Relaxed point defects in SrNbO3 (Pnma)

Each is one defect in a periodic cell, named by the atoms that it adds and removes. Nearby atoms may have rearranged, and its site needn't be the most stable one. Unless it was free, the lattice is the bulk crystal's, which may come from another functional.

One O vacancy (Nb16O47Sr16), relaxed in r2SCAN:
79
Lattice="11.3727 0 0 -5.6863 8.0825 5.6927 0 16.165 22.771" pbc="T T T"
Sr 5.718 2.035 2.828
Nb -2.84 4.041 2.849
Nb 2.758 4.038 2.947
O 7.021 4.176 4.179
O -1.453 4.2 4.311
O 4.142 4.188 4.41
Nb 0.103 4.037 5.606
Sr 8.501 6.033 5.694
Sr 2.816 6.092 5.706
Nb -0.002 8.081 5.696
O 0.123 6.063 5.804
O 5.719 6.059 5.881
O -4.121 8.227 6.977
O 1.552 8.24 6.984
O 4.392 8.2 7.241
O -1.279 8.153 7.258
O 2.843 6.057 8.351
O 8.517 6.056 8.36
Sr 11.33 6.038 8.505
Nb -2.838 8.081 8.538
Nb 2.84 8.08 8.542
Sr -5.651 10.085 8.517
O -2.838 10.095 8.738
O 2.842 10.104 8.745
O 1.279 7.948 9.819
O 6.968 7.929 9.818
O 4.127 7.931 10.103
O 9.814 7.934 10.1
O -0.022 10.105 11.187
O 5.664 10.096 11.187
Nb 0.004 8.081 11.381
Sr -2.769 10.1 11.393
Sr 2.93 10.126 11.39
Nb 0.006 12.123 11.385
O -4.127 11.969 12.689
O 1.548 11.977 12.693
O 4.383 12.047 12.882
O -1.265 11.986 12.964
Sr 0.065 10.119 14.244
Sr 5.74 10.121 14.195
Nb 2.877 12.124 14.203
Nb 8.53 12.123 14.236
Sr -0.043 14.116 14.253
O 1.322 12.206 15.553
O 7.02 12.253 15.566
O 4.178 12.27 15.736
O 9.84 12.277 15.778
Sr 2.782 14.124 17.062
Sr 8.479 14.123 17.121
Nb 0.003 16.164 17.079
O 0.052 14.138 17.256
O 5.718 14.14 17.27
O -4.115 16.307 18.353
O 1.558 16.313 18.363
O -1.281 16.237 18.636
O 4.407 16.3 18.64
O 2.845 14.141 19.724
O 8.441 14.144 19.816
Sr 5.632 14.164 19.935
Nb -2.839 16.164 19.919
Nb 2.843 16.162 19.925
O -2.789 18.192 20.066
O 2.836 18.184 20.128
O 1.286 16.026 21.206
O 6.968 16.143 21.205
O 4.128 16.008 21.49
O 9.822 16.027 21.472
O -0.016 18.185 22.57
O 5.601 18.192 22.629
Nb 0.006 16.161 22.765
Sr -2.794 18.202 22.751
Sr 2.885 18.216 22.799
Nb 0.007 20.205 22.772
Nb 5.659 20.205 22.802
O 7.188 20.047 24.107
O 1.469 20.052 24.155
O -1.357 20.058 24.256
O 4.339 20.134 24.309
Sr 5.607 22.2 25.623
